Relaxed structures: C2/c BiVO4(010) on 4H SiC(11-20)

2 cells of BiVO4(010) on 1 of SiC(11-20), with [101] along [1-100]; the film is strained by +4.0% and −1.6% in the plane and −1.0% along its normal. The learned potential PET-MAD placed the film on the substrate, for up to three pairs of terminations. DFT then relaxed up to 6 Å on each side of the interface, with the rest of the substrate held and the rest of the film rigid, and the same atoms of each slab alone.

The interface (16 Bi, 48 C, 64 O, 48 Si and 16 V atoms), relaxed in r2SCAN+rVV10:
192
Lattice="5.3243 0 0 0 10.0628 0 0 0 53.76" pbc="T T F"
C 2.645 1.851 6.8
C 2.679 6.88 6.804
C 0.902 4.351 6.882
C 4.418 9.383 6.883
Si 2.85 0.123 7.042
Si 2.468 5.153 7.045
Si 1.081 2.62 7.069
Si 4.242 7.652 7.071
C 5.302 1.866 8.338
Si 3.545 2.509 8.291
C 3.55 4.388 8.336
Si 5.302 5.022 8.317
C 0.02 6.898 8.338
Si 1.777 7.544 8.292
C 1.769 9.423 8.335
Si 0.018 10.053 8.319
C 2.665 1.886 9.876
Si 0.885 2.518 9.906
C 0.871 4.41 9.888
Si 2.649 5.029 9.903
C 2.658 6.919 9.875
Si 4.438 7.549 9.907
C 4.45 9.441 9.891
Si 2.672 10.06 9.903
C 5.322 1.882 11.427
Si 3.547 2.513 11.42
C 3.547 4.406 11.424
Si 5.322 5.027 11.426
C 0.002 6.913 11.427
Si 1.776 7.545 11.42
C 1.777 9.437 11.424
Si 0.002 10.059 11.427
C 2.662 1.884 12.961
Si 0.887 2.515 12.961
C 0.887 4.407 12.961
Si 2.662 5.03 12.961
C 2.662 6.916 12.961
Si 4.437 7.546 12.961
C 4.437 9.438 12.961
Si 2.662 10.062 12.961
C 0 1.884 14.498
Si 3.549 2.515 14.498
C 3.549 4.407 14.498
Si 0 5.03 14.498
C 0 6.916 14.498
Si 1.775 7.546 14.498
C 1.775 9.438 14.498
Si 0 10.062 14.498
C 2.662 1.884 16.035
Si 0.887 2.515 16.035
C 0.887 4.407 16.035
Si 2.662 5.03 16.035
C 2.662 6.916 16.035
Si 4.437 7.546 16.035
C 4.437 9.438 16.035
Si 2.662 10.062 16.035
C 0 1.884 17.572
Si 3.549 2.515 17.572
C 3.549 4.407 17.572
Si 0 5.03 17.572
C 0 6.916 17.572
Si 1.775 7.546 17.572
C 1.775 9.438 17.572
Si 0 10.062 17.572
C 2.655 1.886 19.105
Si 0.881 2.518 19.11
C 0.886 4.41 19.112
Si 2.663 5.031 19.116
C 2.668 6.916 19.117
Si 4.444 7.545 19.12
C 4.435 9.437 19.097
Si 2.662 10.06 19.105
C 5.311 1.887 20.645
Si 3.539 2.521 20.634
C 1.773 9.437 20.635
Si 5.321 10.058 20.625
C 3.544 4.414 20.661
Si 0 5.031 20.652
C 0.016 6.913 20.669
Si 1.793 7.548 20.66
C 4.425 9.425 22.139
C 2.614 1.875 22.156
Si 0.866 2.522 22.198
C 0.891 4.411 22.189
Si 2.663 5.038 22.228
C 2.695 6.922 22.219
Si 4.478 7.54 22.238
Si 2.656 10.055 22.181
Si 5.322 0.008 23.628
Si 3.553 2.526 23.584
C 5.248 1.857 23.662
C 3.567 4.377 23.721
Si 5.303 4.999 23.716
Si 1.781 7.613 23.697
C 1.73 9.455 23.671
C 0.083 6.888 23.814
O 4.544 9.39 24.911
O 0.73 4.078 24.964
O 2.708 7.214 25.099
O 3.199 2.043 25.171
V 5.146 2.605 25.677
V 4.402 7.535 25.676
Bi 2.53 0.009 25.858
Bi 2.656 4.828 25.978
O 4.947 6.135 26.369
O 0.57 1.385 26.461
O 4.263 3.56 26.856
O 4.166 8.519 27.087
O 1.637 3.547 27.881
O 1.529 8.515 27.899
O 3.115 1.129 28.06
O 2.943 6.101 28.154
V 2.362 2.414 28.917
Bi 4.92 4.92 28.921
Bi 4.878 9.861 28.866
V 2.278 7.449 28.953
O 1.073 1.745 29.817
O 3.699 3.241 29.776
O 0.945 6.755 29.845
O 3.634 8.266 29.802
O 3.648 0.677 30.783
O 1.044 4.244 30.789
O 3.648 5.709 30.783
O 1.044 9.275 30.789
Bi 5.009 2.458 31.718
V 2.348 4.974 31.672
Bi 5.009 7.49 31.718
V 2.348 10.005 31.672
O 1.641 1.184 32.627
O 3.056 3.734 32.626
O 1.641 6.215 32.627
O 3.056 8.765 32.626
O 4.305 1.179 33.65
O 4.305 6.21 33.65
O 0.395 3.732 33.652
O 0.395 8.763 33.652
Bi 2.341 2.457 34.559
V 5.009 4.972 34.607
Bi 2.341 7.489 34.559
V 5.009 10.003 34.607
O 0.986 0.674 35.494
O 3.704 4.243 35.491
O 0.986 5.706 35.494
O 3.704 9.274 35.491
O 3.706 1.728 36.514
O 0.986 3.193 36.508
O 3.706 6.759 36.514
O 0.986 8.224 36.508
V 5.01 2.458 37.397
Bi 2.347 4.974 37.443
V 5.01 7.489 37.397
Bi 2.347 10.005 37.443
O 0.394 1.218 38.351
O 4.303 3.7 38.352
O 0.394 6.25 38.351
O 4.303 8.731 38.352
O 3.057 1.216 39.377
O 1.643 3.695 39.375
O 3.057 6.247 39.377
O 1.643 8.726 39.375
V 2.347 2.456 40.332
Bi 5.003 4.973 40.284
V 2.347 7.487 40.332
Bi 5.003 10.004 40.284
O 1.042 1.727 41.216
O 3.648 3.19 41.219
O 1.042 6.758 41.216
O 3.648 8.222 41.219
O 3.611 0.639 42.263
O 1.092 4.281 42.288
O 3.611 5.67 42.263
O 1.092 9.312 42.288
V 2.364 4.96 43.183
V 2.364 9.991 43.183
Bi 4.995 2.45 43.251
Bi 4.995 7.482 43.251
O 1.573 1.208 44.12
O 3.119 3.684 44.096
O 1.573 6.24 44.12
O 3.119 8.715 44.096
O 4.149 1.194 45.026
O 4.149 6.226 45.026
O 0.522 3.613 45.106
O 0.522 8.644 45.106
Bi 2.288 2.364 45.891
Bi 2.288 7.395 45.891
V 5.035 4.983 45.965
V 5.035 10.014 45.965
O 0.908 0.771 46.834
O 0.908 5.802 46.834
O 3.934 4.328 46.969
O 3.934 9.36 46.969

The strained slab of C2/c BiVO4(010) alone (16 Bi, 64 O and 16 V atoms), relaxed in r2SCAN+rVV10:
96
Lattice="5.3243 0 0 0 10.0628 0 0 0 35.84" pbc="T T F"
O 3.914 1.805 6.963
O 3.914 6.836 6.963
O 0.894 3.279 7.094
O 0.895 8.31 7.094
V 5.02 2.46 7.96
Bi 2.273 4.872 8.037
V 5.02 7.491 7.96
Bi 2.274 9.904 8.037
O 0.51 1.087 8.819
O 0.509 6.118 8.818
O 4.133 3.704 8.902
O 4.133 8.736 8.902
O 3.103 1.151 9.826
O 1.557 3.719 9.803
O 3.103 6.183 9.826
O 1.557 8.75 9.803
V 2.349 2.436 10.736
Bi 4.977 4.957 10.674
V 2.349 7.467 10.736
Bi 4.978 9.988 10.674
O 1.081 1.758 11.636
O 1.081 6.789 11.636
O 3.596 3.143 11.655
O 3.596 8.175 11.655
O 3.634 0.666 12.702
O 1.03 4.232 12.709
O 3.634 5.697 12.702
O 1.03 9.264 12.709
Bi 4.996 2.447 13.637
V 2.334 4.962 13.592
Bi 4.996 7.478 13.637
V 2.334 9.994 13.592
O 1.627 1.173 14.546
O 3.043 3.723 14.545
O 1.627 6.204 14.546
O 3.043 8.754 14.545
O 4.292 1.168 15.569
O 0.381 3.72 15.572
O 4.292 6.199 15.569
O 0.381 8.752 15.572
Bi 2.327 2.446 16.479
V 4.995 4.96 16.526
Bi 2.327 7.477 16.479
V 4.995 9.992 16.526
O 0.972 0.663 17.413
O 3.69 4.231 17.41
O 0.972 5.694 17.413
O 3.69 9.263 17.41
O 3.692 1.716 18.433
O 0.972 3.182 18.427
O 3.692 6.748 18.433
O 0.972 8.213 18.427
V 4.996 2.447 19.317
V 4.996 7.478 19.317
Bi 2.333 4.963 19.362
Bi 2.333 9.994 19.362
O 0.381 1.207 20.27
O 4.29 3.688 20.271
O 0.381 6.238 20.27
O 4.29 8.72 20.271
O 3.043 1.204 21.297
O 1.629 3.683 21.294
O 3.043 6.236 21.297
O 1.629 8.715 21.294
Bi 4.989 4.962 22.204
Bi 4.989 9.993 22.204
V 2.333 2.445 22.251
V 2.333 7.476 22.251
O 1.028 1.716 23.135
O 3.635 3.179 23.138
O 1.028 6.747 23.135
O 3.635 8.21 23.138
O 3.598 0.627 24.183
O 1.078 4.269 24.207
O 3.598 5.659 24.183
O 1.078 9.301 24.207
V 2.35 4.949 25.103
V 2.35 9.98 25.103
Bi 4.981 2.439 25.17
Bi 4.981 7.47 25.17
O 1.559 1.197 26.039
O 3.105 3.673 26.015
O 1.559 6.229 26.039
O 3.105 8.704 26.015
O 4.136 1.183 26.945
O 4.136 6.214 26.945
O 0.509 3.602 27.026
O 0.509 8.633 27.026
Bi 2.274 2.353 27.811
Bi 2.274 7.384 27.811
V 5.021 4.972 27.885
V 5.021 10.003 27.885
O 0.895 0.76 28.754
O 0.895 5.791 28.754
O 3.92 4.317 28.889
O 3.92 9.348 28.889

The interface (16 Bi, 48 C, 64 O, 48 Si and 16 V atoms), relaxed in r2SCAN+rVV10:
192
Lattice="5.3243 0 0 0 10.0628 0 0 0 53.76" pbc="T T F"
C 2.645 1.851 6.774
C 2.679 6.88 6.778
C 0.902 4.351 6.856
C 4.418 9.383 6.857
Si 2.85 0.123 7.016
Si 1.081 2.62 7.043
Si 2.468 5.153 7.019
Si 4.242 7.652 7.045
C 5.302 1.866 8.312
Si 3.545 2.509 8.265
C 3.55 4.388 8.31
Si 5.302 5.022 8.291
C 0.02 6.898 8.312
Si 1.777 7.544 8.266
C 1.769 9.423 8.309
Si 0.018 10.053 8.293
C 2.665 1.886 9.85
C 2.658 6.919 9.849
Si 0.885 2.518 9.88
C 0.871 4.41 9.862
Si 2.649 5.029 9.876
Si 4.438 7.549 9.881
C 4.45 9.441 9.865
Si 2.672 10.06 9.877
C 5.322 1.882 11.401
Si 3.547 2.513 11.394
C 3.547 4.406 11.398
Si 5.322 5.027 11.4
C 0.002 6.913 11.401
Si 1.776 7.545 11.395
C 1.777 9.437 11.398
Si 0.002 10.059 11.401
C 2.662 1.884 12.935
Si 0.887 2.515 12.935
C 0.887 4.407 12.935
Si 2.662 5.03 12.935
C 2.662 6.916 12.935
Si 4.437 7.546 12.935
C 4.437 9.438 12.935
Si 2.662 10.062 12.935
C 0 1.884 14.472
Si 3.549 2.515 14.472
C 3.549 4.407 14.472
Si 0 5.03 14.472
C 0 6.916 14.472
Si 1.775 7.546 14.472
C 1.775 9.438 14.472
Si 0 10.062 14.472
C 2.662 1.884 16.009
Si 0.887 2.515 16.009
C 0.887 4.407 16.009
Si 2.662 5.03 16.009
C 2.662 6.916 16.009
Si 4.437 7.546 16.009
C 4.437 9.438 16.009
Si 2.662 10.062 16.009
C 0 1.884 17.546
Si 3.549 2.515 17.546
C 3.549 4.407 17.546
Si 0 5.03 17.546
C 0 6.916 17.546
Si 1.775 7.546 17.546
C 1.775 9.438 17.546
Si 0 10.062 17.546
Si 2.666 0.002 19.084
C 2.659 1.887 19.079
Si 0.884 2.516 19.089
C 0.883 4.409 19.087
Si 2.659 5.029 19.085
C 2.665 6.916 19.078
Si 4.441 7.547 19.086
C 4.442 9.44 19.087
Si 0.013 0.005 20.619
C 5.319 1.889 20.631
Si 3.541 2.517 20.615
C 3.54 4.408 20.625
Si 5.316 5.03 20.622
C 0.002 6.92 20.627
Si 1.777 7.549 20.605
C 1.79 9.442 20.629
C 2.648 1.891 22.142
C 2.689 6.902 22.127
Si 2.688 0.012 22.178
Si 0.863 2.509 22.198
C 0.877 4.404 22.168
Si 2.65 5.019 22.182
Si 4.436 7.563 22.179
C 4.459 9.451 22.167
Si 0.091 0.021 23.65
Si 5.263 5.078 23.633
Si 1.738 7.537 23.553
Si 3.514 2.534 23.672
C 3.553 4.396 23.69
C 0.013 6.924 23.665
C 1.806 9.4 23.683
C 5.283 1.875 23.753
O 2.499 2.004 24.889
O 4.75 9.322 25.031
O 0.619 4.478 25.061
O 2.071 7.018 25.104
V 0.751 2.751 25.615
V 0.243 7.784 25.705
Bi 2.925 5.11 25.936
Bi 2.75 10.014 25.855
O 4.822 2.145 26.421
O 4.465 6.945 26.557
O 1.882 3.266 26.907
O 1.308 8.5 26.863
O 1.464 0.841 27.993
O 4.346 4.463 27.956
O 1.471 5.873 27.985
O 4.227 9.498 28.033
V 0.239 0.038 28.892
Bi 2.789 2.581 28.871
V 0.26 5.104 28.894
Bi 2.844 7.647 28.985
O 1.059 3.731 29.728
O 4.832 6.345 29.846
O 1.046 8.766 29.765
O 4.903 1.234 29.901
O 2.227 1.287 30.805
O 3.64 3.84 30.808
O 2.227 6.319 30.805
O 3.64 8.871 30.808
Bi 0.263 2.565 31.715
Bi 0.263 7.597 31.715
V 2.93 0.049 31.763
V 2.93 5.08 31.763
O 4.232 0.783 32.65
O 1.625 4.351 32.647
O 4.232 5.814 32.65
O 1.625 9.382 32.647
O 1.627 1.836 33.67
O 4.231 3.301 33.663
O 1.627 6.867 33.67
O 4.231 8.333 33.663
Bi 0.269 0.051 34.599
V 2.931 2.566 34.553
Bi 0.269 5.082 34.599
V 2.931 7.598 34.553
O 3.64 1.326 35.507
O 2.225 3.808 35.508
O 3.64 6.358 35.507
O 2.225 8.839 35.508
O 0.978 1.324 36.533
O 4.889 3.803 36.53
O 0.978 6.355 36.533
O 4.889 8.834 36.53
Bi 2.925 0.05 37.44
Bi 2.925 5.081 37.44
V 0.268 2.564 37.488
V 0.268 7.596 37.488
O 4.287 1.835 38.372
O 1.57 3.298 38.375
O 4.287 6.867 38.372
O 1.57 8.33 38.375
O 1.569 0.785 39.388
O 4.289 4.352 39.395
O 1.569 5.817 39.388
O 4.289 9.383 39.395
V 0.269 0.05 40.278
Bi 2.931 2.567 40.324
V 0.269 5.082 40.278
Bi 2.931 7.598 40.324
O 4.887 1.292 41.233
O 0.978 3.842 41.231
O 4.887 6.323 41.233
O 0.978 8.874 41.231
O 2.234 1.288 42.324
O 3.617 3.854 42.264
O 2.234 6.32 42.324
O 3.617 8.886 42.264
V 2.919 0.026 43.241
Bi 0.267 2.575 43.217
V 2.919 5.057 43.241
Bi 0.267 7.607 43.217
O 4.271 0.814 44.111
O 1.602 4.345 44.103
O 4.271 5.845 44.111
O 1.602 9.376 44.103
O 4.17 3.414 45.016
O 4.17 8.445 45.016
O 1.443 1.8 45.152
O 1.443 6.831 45.152
Bi 0.06 0.123 45.925
V 2.886 2.562 45.945
Bi 0.06 5.154 45.925
V 2.886 7.594 45.945
O 3.751 1.369 46.81
O 3.751 6.4 46.81
O 2.288 3.634 46.996
O 2.288 8.665 46.996

The strained slab of C2/c BiVO4(010) alone (16 Bi, 64 O and 16 V atoms), relaxed in r2SCAN+rVV10:
96
Lattice="5.3243 0 0 0 10.0628 0 0 0 35.84" pbc="T T F"
O 0.908 1.526 6.956
O 0.907 6.557 6.955
O 4.782 3.802 7.14
O 4.781 8.833 7.139
Bi 3.149 0.014 8.021
V 0.321 2.607 8.001
Bi 3.15 5.045 8.021
V 0.32 7.638 8.001
O 1.774 3.367 8.79
O 1.774 8.399 8.79
O 4.358 1.756 8.934
O 4.358 6.787 8.934
O 1.615 0.822 9.833
O 4.258 4.359 9.828
O 1.615 5.854 9.833
O 4.258 9.391 9.828
V 0.293 0.114 10.694
Bi 2.947 2.595 10.719
V 0.293 5.145 10.694
Bi 2.947 7.627 10.719
O 0.975 3.882 11.61
O 0.975 8.914 11.61
O 4.928 1.318 11.675
O 4.928 6.349 11.676
O 2.243 1.327 12.71
O 3.656 3.879 12.713
O 2.243 6.358 12.71
O 3.656 8.911 12.713
Bi 0.278 2.605 13.62
Bi 0.278 7.636 13.62
V 2.946 0.088 13.668
V 2.946 5.119 13.668
O 4.248 0.822 14.555
O 1.641 4.39 14.552
O 4.248 5.854 14.555
O 1.641 9.422 14.552
O 1.643 1.876 15.575
O 4.247 3.341 15.568
O 1.643 6.907 15.575
O 4.247 8.372 15.568
Bi 0.285 0.09 16.503
V 2.947 2.606 16.458
Bi 0.285 5.122 16.503
V 2.947 7.637 16.458
O 3.656 1.366 17.411
O 2.241 3.847 17.412
O 3.656 6.397 17.411
O 2.241 8.879 17.412
O 0.994 1.363 18.438
O 4.905 3.842 18.435
O 0.994 6.395 18.438
O 4.905 8.874 18.435
Bi 2.941 0.089 19.345
Bi 2.941 5.121 19.345
V 0.284 2.604 19.392
V 0.284 7.635 19.392
O 4.303 1.875 20.276
O 1.586 3.338 20.279
O 4.303 6.906 20.276
O 1.586 8.369 20.279
O 1.585 0.825 21.293
O 4.305 4.391 21.299
O 1.585 5.856 21.293
O 4.305 9.423 21.299
V 0.285 0.09 22.183
Bi 2.947 2.606 22.228
V 0.285 5.121 22.183
Bi 2.947 7.637 22.228
O 4.903 1.331 23.137
O 0.994 3.882 23.136
O 4.903 6.363 23.137
O 0.994 8.913 23.136
O 2.25 1.328 24.229
O 3.633 3.894 24.169
O 2.25 6.359 24.229
O 3.633 8.925 24.169
V 2.935 0.065 25.145
Bi 0.283 2.615 25.122
V 2.935 5.097 25.145
Bi 0.283 7.646 25.122
O 4.287 0.853 26.016
O 1.618 4.384 26.008
O 4.287 5.885 26.016
O 1.618 9.416 26.008
O 4.186 3.454 26.921
O 4.186 8.485 26.921
O 1.459 1.839 27.057
O 1.459 6.87 27.057
Bi 0.076 0.162 27.83
V 2.902 2.602 27.849
Bi 0.076 5.194 27.83
V 2.902 7.633 27.849
O 3.767 1.408 28.715
O 3.767 6.439 28.715
O 2.304 3.673 28.901
O 2.304 8.704 28.901
